Relaxed point defects in Tl3VO4 (P63)

Each is one defect in a periodic cell, named by the atoms that it adds and removes. Nearby atoms may have rearranged, and its site needn't be the most stable one. Unless it was free, the lattice is the bulk crystal's, which may come from another functional.

V in place of one O atom (O23Tl18V7, charge -1, atomic moments summing to 3 μB), loosely relaxed in r2SCAN:
48
Lattice="8.6659 0 -5.2946 -4.3329 7.5049 -5.2946 4.3329 7.5049 5.2946" pbc="T T T"
O 7.407 3.947 -5.914
O -0.372 6.622 -5.79
V 6.835 13.006 -5.459
Tl 1.568 8.23 -5.405
Tl 6.234 10.092 -5.403
Tl 5.09 4.714 -5.332
V -0.063 5.02 -5.272
O 8.721 4.974 -3.626
O -0.015 4.986 -3.533
O 2.888 3.119 -3.289
O 0.223 8.372 -3.289
O 1.249 10.986 -3.324
O 4.074 12.666 -3.326
O -1.529 10.564 -3.185
O 9.841 10.955 -3.239
O 4.68 0.957 -3.136
O 5.643 3.611 -3.139
O 9.122 8.234 -3.13
O 7.127 10.189 -2.909
Tl 7.067 6.794 -2.811
Tl 2.33 5.513 -2.725
V 0.012 9.97 -2.694
Tl 3.579 10.292 -2.732
Tl 6.642 12.765 -2.683
V 4.374 2.572 -2.629
Tl 8.026 2.744 -2.642
Tl -1.674 6.847 -2.634
V 8.747 9.808 -2.542
O 0.124 9.945 -0.955
O 4.303 2.577 -0.882
O 8.868 9.856 -0.782
O 1.516 4.386 -0.678
O 7.721 3.999 -0.588
O -0.246 6.571 -0.627
O 5.783 11.994 -0.609
O 3.003 11.462 -0.503
O 7.933 6.84 -0.38
Tl 5.265 4.819 -0.11
V 0.015 4.968 -0.074
Tl 1.646 8.158 -0.063
Tl 6.374 9.45 -0.092
Tl 2.007 2.002 0.004
Tl 0.801 12.149 -0.04
Tl 10.261 8.1 0.083
V 8.501 5.335 0.226
Tl 2.453 5.582 2.324
Tl 3.571 10.203 2.595
Tl 6.95 6.992 2.712

V in place of one O atom (O23Tl18V7, charge -3, atomic moments summing to 2.9 μB), loosely relaxed in r2SCAN:
48
Lattice="8.6659 0 -5.2946 -4.3329 7.5049 -5.2946 4.3329 7.5049 5.2946" pbc="T T T"
O 7.217 4.181 -5.966
O -0.326 6.643 -5.791
Tl 6.109 10.264 -5.469
V 6.866 13.064 -5.536
Tl 1.637 8.192 -5.443
Tl 4.901 4.747 -5.261
V -0.1 5.029 -5.236
O 8.637 4.904 -3.644
O -0.07 5.013 -3.483
O 1.319 10.992 -3.37
O 2.878 3.089 -3.338
O 0.349 8.347 -3.284
O -1.457 10.497 -3.275
O 4.052 12.679 -3.32
O 4.698 0.926 -3.15
O 9.793 10.976 -3.246
O 5.621 3.604 -3.087
O 9.159 8.238 -3.082
O 7.104 10.142 -2.881
Tl 7.121 6.787 -2.761
V 0.085 9.964 -2.727
Tl 3.652 10.321 -2.741
Tl 6.674 13.007 -2.715
V 4.355 2.532 -2.643
Tl 8.058 2.719 -2.61
Tl 2.248 5.454 -2.598
Tl -1.584 6.93 -2.509
V 8.727 9.819 -2.529
O 0.141 9.989 -0.996
O 4.237 2.52 -0.903
O 1.319 4.072 -0.761
O 8.855 9.895 -0.768
O 0.011 6.566 -0.668
O 7.822 3.997 -0.58
O 2.941 11.518 -0.497
O 5.704 11.915 -0.526
O 7.873 6.834 -0.324
Tl 5.312 4.775 -0.164
V -0.015 4.942 -0.09
Tl 6.32 9.446 -0.124
Tl 2.019 1.823 0.048
Tl 10.255 8.1 0.011
Tl 1.851 8.163 0.04
Tl 0.756 12.147 -0.044
V 8.615 5.361 0.228
Tl 2.457 5.608 2.214
Tl 6.955 6.942 2.688
Tl 3.524 10.265 2.682

V in place of one O atom (O23Tl18V7, charge -2, atomic moments summing to 3.5 μB), loosely relaxed in r2SCAN:
48
Lattice="8.6659 0 -5.2946 -4.3329 7.5049 -5.2946 4.3329 7.5049 5.2946" pbc="T T T"
O 7.329 4.051 -5.912
O -0.315 6.638 -5.79
V 6.746 12.882 -5.644
Tl 1.592 8.215 -5.369
Tl 5.016 4.721 -5.273
Tl 6.21 10.022 -5.323
O 8.756 4.961 -3.656
O -0.103 5.006 -3.5
O 2.934 3.102 -3.343
O 0.157 8.408 -3.299
O 1.278 10.975 -3.344
O 4.122 12.667 -3.285
O -1.508 10.653 -3.241
O 9.864 10.955 -3.218
O 4.718 0.917 -3.137
O 5.681 3.573 -3.103
O 9.123 8.247 -3.132
O 7.146 10.224 -2.932
Tl 7.127 6.758 -2.765
Tl 2.268 5.466 -2.724
V -0.001 10.015 -2.707
Tl 3.605 10.324 -2.678
Tl 6.672 12.956 -2.729
V 4.398 2.529 -2.644
Tl 8.092 2.763 -2.611
Tl -1.688 6.867 -2.549
V 8.75 9.823 -2.531
O 0.068 9.994 -0.968
O 4.27 2.529 -0.904
O 1.432 4.223 -0.762
O 8.839 9.869 -0.774
O -0.107 6.57 -0.671
O 7.7 3.977 -0.548
O 2.915 11.537 -0.52
O 5.693 11.898 -0.53
O 7.951 6.813 -0.335
Tl 5.279 4.766 -0.148
V 0.027 4.959 -0.095
Tl 1.674 8.245 -0.057
Tl 6.364 9.452 -0.093
Tl 10.298 8.06 0.044
Tl 0.734 12.201 0.02
V 4.222 12.525 0.047
Tl 2.032 1.919 0.05
V 8.528 5.297 0.246
Tl 2.571 5.711 2.115
Tl 6.981 6.945 2.717
Tl 3.565 10.233 2.668

V in place of one Tl atom (O24Tl17V7, charge +4), loosely relaxed in r2SCAN:
48
Lattice="8.6659 0 -5.2946 -4.3329 7.5049 -5.2946 4.3329 7.5049 5.2946" pbc="T T T"
O -0.704 6.467 -6.035
O 5.612 11.516 -5.974
O 7.537 3.845 -5.774
O 1.558 4.765 -5.816
Tl 1.357 7.972 -5.689
Tl 5.081 4.735 -5.39
V 4.39 12.455 -5.282
V 8.637 4.982 -5.227
Tl 6.313 9.147 -5.169
O -0.129 5.06 -3.636
O 8.62 5.051 -3.517
O -1.481 10.6 -3.52
O 4.449 12.476 -3.537
O 2.662 3.201 -3.383
O 0.287 8.283 -3.302
O 5.403 3.313 -3.23
O 9.079 8.307 -3.183
O 9.849 11.036 -3.234
O 4.187 0.847 -3.1
Tl 2.237 5.741 -3.128
O 7.115 10.335 -3.092
O 1.349 10.816 -3.079
Tl 3.767 10.002 -2.755
Tl 6.873 12.846 -2.8
V 4.029 2.509 -2.715
Tl -1.8 6.681 -2.741
V 0.047 9.812 -2.673
V 8.718 9.9 -2.619
Tl 7.091 6.802 -2.45
Tl 7.96 2.782 -2.449
Tl 10.756 6.018 -2.313
O -0.106 9.764 -0.986
O 8.752 9.945 -0.871
O 3.891 2.642 -0.832
O -0.361 6.492 -0.573
O 8.903 6.54 -0.627
O 3.3 11.126 -0.558
O 7.151 4.362 -0.512
O 1.747 4.55 -0.468
Tl 6.265 9.641 -0.307
Tl 0.807 12.114 -0.135
V 4.246 12.459 -0.078
Tl 1.665 8.148 -0.016
V 3.062 3.707 0.201
Tl 10.426 8.497 0.282
Tl 5.375 5.125 0.629
Tl 7.115 6.536 2.49
Tl 3.583 10.191 2.457

V in place of one Tl atom (O24Tl17V7, charge +3, atomic moments summing to 0.8 μB), loosely relaxed in r2SCAN:
48
Lattice="8.6659 0 -5.2946 -4.3329 7.5049 -5.2946 4.3329 7.5049 5.2946" pbc="T T T"
O 7.372 3.939 -5.777
O 1.565 4.65 -5.754
O -0.502 6.567 -5.753
O 3.178 11.304 -5.756
O 5.938 11.957 -5.815
Tl 1.563 7.991 -5.553
Tl 4.976 4.774 -5.402
V 8.587 4.97 -5.256
Tl 6.263 9.443 -5.3
V 4.389 12.441 -5.251
O -0.059 4.959 -3.499
O 8.655 4.98 -3.55
O -1.612 10.389 -3.457
O 4.377 12.488 -3.507
O 2.785 3.073 -3.362
O 0.524 8.429 -3.18
O 1.168 11.118 -3.183
O 9.83 11.061 -3.178
O 4.61 0.948 -3.124
O 9.129 8.323 -3.118
O 7.106 10.303 -3.115
O 5.481 3.598 -3.032
Tl 2.309 5.593 -3.035
Tl -1.611 6.799 -2.802
Tl 3.614 10.165 -2.764
Tl 6.767 12.85 -2.779
V 4.225 2.534 -2.683
Tl 7.071 6.899 -2.716
V 0.055 9.968 -2.671
Tl 7.901 2.655 -2.645
V 8.699 9.913 -2.593
Tl 10.88 5.861 -2.467
O -0.052 9.994 -0.967
O 3.941 2.492 -0.805
O 8.696 9.954 -0.84
O 1.565 4.232 -0.564
O 8.33 6.489 -0.567
O -0.312 6.529 -0.537
O 3.176 11.309 -0.539
Tl 6.233 9.557 -0.228
Tl 5.438 5.011 -0.092
Tl 1.649 8.259 -0.069
Tl 0.783 12.274 -0.061
Tl 10.248 8.195 0.015
V 4.284 12.478 0.036
V 2.587 3.029 0.117
Tl 3.51 10.185 2.542
Tl 7.03 6.716 2.628

Tl in place of one O atom (O23Tl19V6, charge +1), loosely relaxed in r2SCAN:
48
Lattice="8.6659 0 -5.2946 -4.3329 7.5049 -5.2946 4.3329 7.5049 5.2946" pbc="T T T"
O -0.213 6.54 -5.773
O 6.017 11.857 -5.783
O 7.615 3.858 -5.718
Tl 5.203 4.684 -5.433
Tl 1.714 8.146 -5.395
Tl 6.367 9.395 -5.389
V 4.48 12.464 -5.32
V 0.047 4.929 -5.24
O 4.4 12.597 -3.569
O 0.025 4.911 -3.48
O 5.616 3.541 -3.217
O 9.209 8.341 -3.231
O 0.485 8.485 -3.24
O 1.046 11.278 -3.199
O 4.79 0.852 -3.149
O 2.851 2.899 -3.148
O -1.624 10.34 -3.119
O 9.701 11.101 -3.149
Tl 7.619 6.424 -3.012
O 7.03 10.15 -3.042
Tl 8.018 2.749 -2.828
Tl -1.471 6.852 -2.787
Tl 3.39 10.448 -2.824
Tl 2.368 5.317 -2.742
V -0.01 10.015 -2.651
Tl 6.776 12.775 -2.687
V 4.441 2.444 -2.622
V 8.662 9.846 -2.597
Tl 4.859 7.578 -2.113
O 4.469 2.493 -0.873
O 0.045 9.975 -0.905
O 8.756 9.855 -0.844
O 8.595 6.507 -0.735
O 7.563 3.896 -0.564
O -0.164 6.589 -0.606
O 3.124 11.422 -0.536
O 5.926 11.882 -0.47
O 1.748 4.495 -0.36
Tl 5.235 4.767 -0.177
Tl 2.051 1.977 -0.126
V 0.151 5.013 -0.052
Tl 1.737 8.274 -0.127
Tl 0.748 12.291 -0.07
Tl 10.417 8.134 -0.017
Tl 6.436 9.495 0.011
Tl 2.438 5.385 2.538
Tl 3.442 10.187 2.589
Tl 7.162 6.803 2.669

Tl in place of one O atom (O23Tl19V6, charge +3), loosely relaxed in r2SCAN:
48
Lattice="8.6659 0 -5.2946 -4.3329 7.5049 -5.2946 4.3329 7.5049 5.2946" pbc="T T T"
Tl 2.417 5.948 -7.69
O 8.044 6.625 -5.945
O 7.454 3.854 -5.848
O -0.145 6.575 -5.821
O 1.809 4.563 -5.712
Tl 6.631 11.334 -5.488
Tl 5.031 4.75 -5.436
V 8.516 5.078 -5.311
Tl 1.631 8.367 -5.256
V 0.222 5.001 -5.243
Tl 6.395 8.146 -5.11
O 8.472 5.134 -3.558
O 10.065 10.48 -3.57
O 0.092 5.009 -3.5
O 4.342 12.601 -3.5
O 8.207 8.426 -3.43
O 5.568 3.668 -3.273
O -1.475 10.845 -3.344
O 7.352 11.104 -3.348
O 0.109 8.511 -3.248
O 4.719 1.009 -3.107
O 2.814 3.058 -3.086
Tl -1.633 6.738 -2.997
O 1.265 11.024 -2.888
Tl 7.86 2.772 -2.802
V 8.591 9.995 -2.832
Tl 2.425 5.571 -2.659
Tl 3.674 10.174 -2.669
V 4.39 2.613 -2.582
V -0.131 10.074 -2.623
Tl 6.763 6.458 -2.298
O 8.725 10.021 -1.1
O -0.443 9.978 -0.857
O 4.439 2.675 -0.83
O 7.399 4.228 -0.562
O 3.403 11.361 -0.555
O 8.688 6.661 -0.533
O 1.482 4.737 -0.44
Tl 1.991 2.211 -0.147
Tl 1.187 12.203 -0.13
Tl 1.449 8.372 -0.001
Tl 10.422 8.519 0.027
Tl 6.432 9.55 0.009
V 8.646 5.12 0.11
Tl 4.944 4.832 0.265
Tl 2.184 5.784 2.141
Tl 3.798 10.153 2.584
Tl 7.117 7.021 2.784

Tl in place of one O atom (O23Tl19V6, charge -1), loosely relaxed in r2SCAN:
48
Lattice="8.6659 0 -5.2946 -4.3329 7.5049 -5.2946 4.3329 7.5049 5.2946" pbc="T T T"
Tl 6.839 12.719 -5.997
O 7.232 3.977 -5.898
O -0.189 6.503 -5.797
O 3.162 11.25 -5.733
O 1.8 4.523 -5.461
V 8.52 4.986 -5.397
Tl 4.915 4.772 -5.281
Tl 1.667 8.167 -5.222
Tl 6.096 9.558 -5.201
V 0.179 4.949 -5.142
V 4.238 12.447 -5.102
O 8.566 5.042 -3.654
O -1.421 10.787 -3.565
O -0.025 5.027 -3.399
O 4.283 12.449 -3.342
O 4.69 0.829 -3.185
O 5.636 3.48 -3.173
O 8.874 8.405 -3.242
O 9.802 11.059 -3.178
O 2.871 2.972 -3.094
O 0.252 8.589 -3.079
O 7.016 10.503 -3.101
O 1.289 11.189 -3.053
Tl -1.594 6.917 -2.759
V -0.085 10.23 -2.656
Tl 6.682 13.102 -2.706
V 4.423 2.424 -2.595
Tl 8.127 2.792 -2.648
Tl 2.383 5.435 -2.609
Tl 7.072 6.76 -2.626
V 8.579 9.987 -2.622
Tl 3.549 10.124 -2.636
O 8.616 9.965 -0.868
O -0.426 10.352 -0.941
O 4.438 2.408 -0.846
O 1.325 4.298 -0.686
O -0.361 6.591 -0.681
O 8.451 6.487 -0.525
O 3.46 11.234 -0.444
Tl 1.404 8.38 -0.216
Tl 2.019 1.968 -0.142
Tl 5.207 4.695 -0.049
Tl 10.316 8.326 0.015
Tl 6.31 9.524 0.054
Tl 1.139 12.426 0.054
Tl 2.444 5.858 1.684
Tl 3.491 10.232 2.598
Tl 7.08 6.745 2.739

Tl in place of one O atom (O23Tl19V6, charge -3), loosely relaxed in r2SCAN:
48
Lattice="8.6659 0 -5.2946 -4.3329 7.5049 -5.2946 4.3329 7.5049 5.2946" pbc="T T T"
Tl 3.549 9.744 -7.735
O 7.475 3.811 -6.152
O 1.626 4.606 -5.804
O -0.434 6.567 -5.826
O 3.291 11.107 -5.458
O 5.908 12.311 -5.478
Tl 1.625 8.145 -5.352
Tl 5.358 4.741 -5.283
V 0.03 5 -5.292
Tl 6.347 9.689 -5.325
V 4.262 12.459 -4.997
O 0.037 5.036 -3.553
O 5.627 3.302 -3.253
O 8.75 8.537 -3.313
O -1.304 10.608 -3.281
O 4.53 0.735 -3.211
O 2.844 2.973 -3.207
Tl 8.736 4.971 -3.189
O 4.3 12.468 -3.24
O 0.519 8.488 -3.064
O 7.026 10.706 -3.148
O 1.412 11.143 -3.106
O 9.799 11.135 -3.115
Tl 2.561 5.458 -3.004
Tl -1.535 7.054 -3.001
Tl 6.705 13.139 -2.706
V 4.339 2.35 -2.643
V 0.157 10.1 -2.569
Tl 3.664 10.079 -2.645
V 8.538 10.084 -2.613
Tl 6.713 7.029 -2.527
O 4.326 2.393 -0.886
O 1.633 4.65 -0.937
O 8.557 9.953 -0.86
O -0.515 6.695 -0.817
O 0.018 10.156 -0.817
V -0.012 5.054 -0.558
O 3.218 11.304 -0.471
O 7.887 6.463 -0.156
Tl 5.205 4.635 -0.058
Tl 10.012 8.045 -0.119
Tl 6.211 9.525 -0.078
Tl 1.794 2.314 0.002
Tl 1.46 7.996 -0.02
Tl 0.881 12.393 -0.024
Tl 3.462 10.166 2.335
Tl 6.905 6.782 2.61
Tl 2.792 5.663 2.947

Tl in place of one O atom (O23Tl19V6, charge +2, atomic moments summing to 0.7 μB), loosely relaxed in r2SCAN:
48
Lattice="8.6659 0 -5.2946 -4.3329 7.5049 -5.2946 4.3329 7.5049 5.2946" pbc="T T T"
O 6.023 11.881 -5.794
O 7.56 3.892 -5.745
O -0.221 6.534 -5.741
Tl 6.371 9.425 -5.493
Tl 5.119 4.668 -5.413
Tl 1.705 8.143 -5.406
V 4.472 12.432 -5.305
V 0.048 4.927 -5.21
O 4.366 12.514 -3.559
O 0.031 4.905 -3.46
O 5.612 3.589 -3.16
O 9.136 8.283 -3.212
O 0.5 8.493 -3.245
O 1.042 11.311 -3.165
O 4.847 0.887 -3.114
O 2.86 2.916 -3.142
O 6.972 10.098 -3.058
O -1.624 10.348 -3.109
O 9.682 11.028 -3.147
Tl 7.824 6.28 -2.957
Tl -1.492 6.879 -2.862
Tl 7.894 2.6 -2.759
Tl 2.413 5.382 -2.757
Tl 3.312 10.452 -2.748
Tl 6.753 12.744 -2.672
V 4.443 2.468 -2.589
V 8.613 9.809 -2.587
V -0.001 10.017 -2.647
Tl 5.205 8.029 -2.475
O 0.041 9.974 -0.891
O 4.455 2.505 -0.844
O 8.681 9.821 -0.836
O 8.554 6.489 -0.685
O -0.15 6.603 -0.699
O 7.594 3.865 -0.599
O 3.124 11.412 -0.505
O 1.702 4.472 -0.406
O 5.917 11.88 -0.446
Tl 5.247 4.814 -0.206
Tl 2.044 1.962 -0.132
V 0.121 5.028 -0.137
Tl 1.738 8.281 -0.143
Tl 10.379 8.127 -0.024
Tl 0.756 12.276 -0.014
Tl 6.387 9.498 0.113
Tl 2.615 5.329 2.605
Tl 3.436 10.159 2.576
Tl 7.185 6.827 2.687

Tl in place of one O atom (O23Tl19V6, charge -2, atomic moments summing to 0.6 μB), loosely relaxed in r2SCAN:
48
Lattice="8.6659 0 -5.2946 -4.3329 7.5049 -5.2946 4.3329 7.5049 5.2946" pbc="T T T"
O 7.23 4.048 -5.945
Tl 6.736 12.634 -5.921
O -0.128 6.497 -5.803
O 1.841 4.52 -5.428
V 8.551 4.999 -5.416
Tl 4.911 4.768 -5.263
Tl 1.704 8.159 -5.28
Tl 6.102 9.57 -5.257
V 0.209 4.935 -5.147
O 8.546 5.069 -3.68
O -1.389 10.774 -3.487
O -0.027 4.997 -3.402
O 4.246 12.517 -3.336
O 5.667 3.494 -3.163
O 8.897 8.391 -3.201
O 0.271 8.53 -3.219
O 9.734 11.088 -3.21
O 4.754 0.828 -3.136
O 2.91 2.961 -3.105
O 6.97 10.434 -3.072
O 1.351 11.13 -3.09
Tl -1.587 6.882 -2.762
Tl 7.014 6.795 -2.675
V -0.008 10.149 -2.687
Tl 3.634 10.16 -2.706
Tl 6.66 13.087 -2.726
V 4.46 2.428 -2.586
Tl 8.146 2.84 -2.611
Tl 2.364 5.401 -2.595
V 8.556 9.981 -2.615
O -0.238 10.167 -0.964
O 8.61 9.997 -0.862
O 4.449 2.43 -0.839
O 1.34 4.252 -0.67
O -0.245 6.597 -0.732
O 7.478 3.855 -0.5
O 3.533 11.211 -0.485
O 8.05 6.69 -0.361
Tl 1.494 8.364 -0.178
Tl 2.061 1.968 -0.076
Tl 10.193 8.162 -0.073
Tl 5.197 4.722 -0.002
Tl 1.053 12.463 -0.023
Tl 6.316 9.498 0.072
V 8.475 5.107 0.194
Tl 2.42 5.85 1.832
Tl 3.412 10.251 2.593
Tl 7.083 6.78 2.773
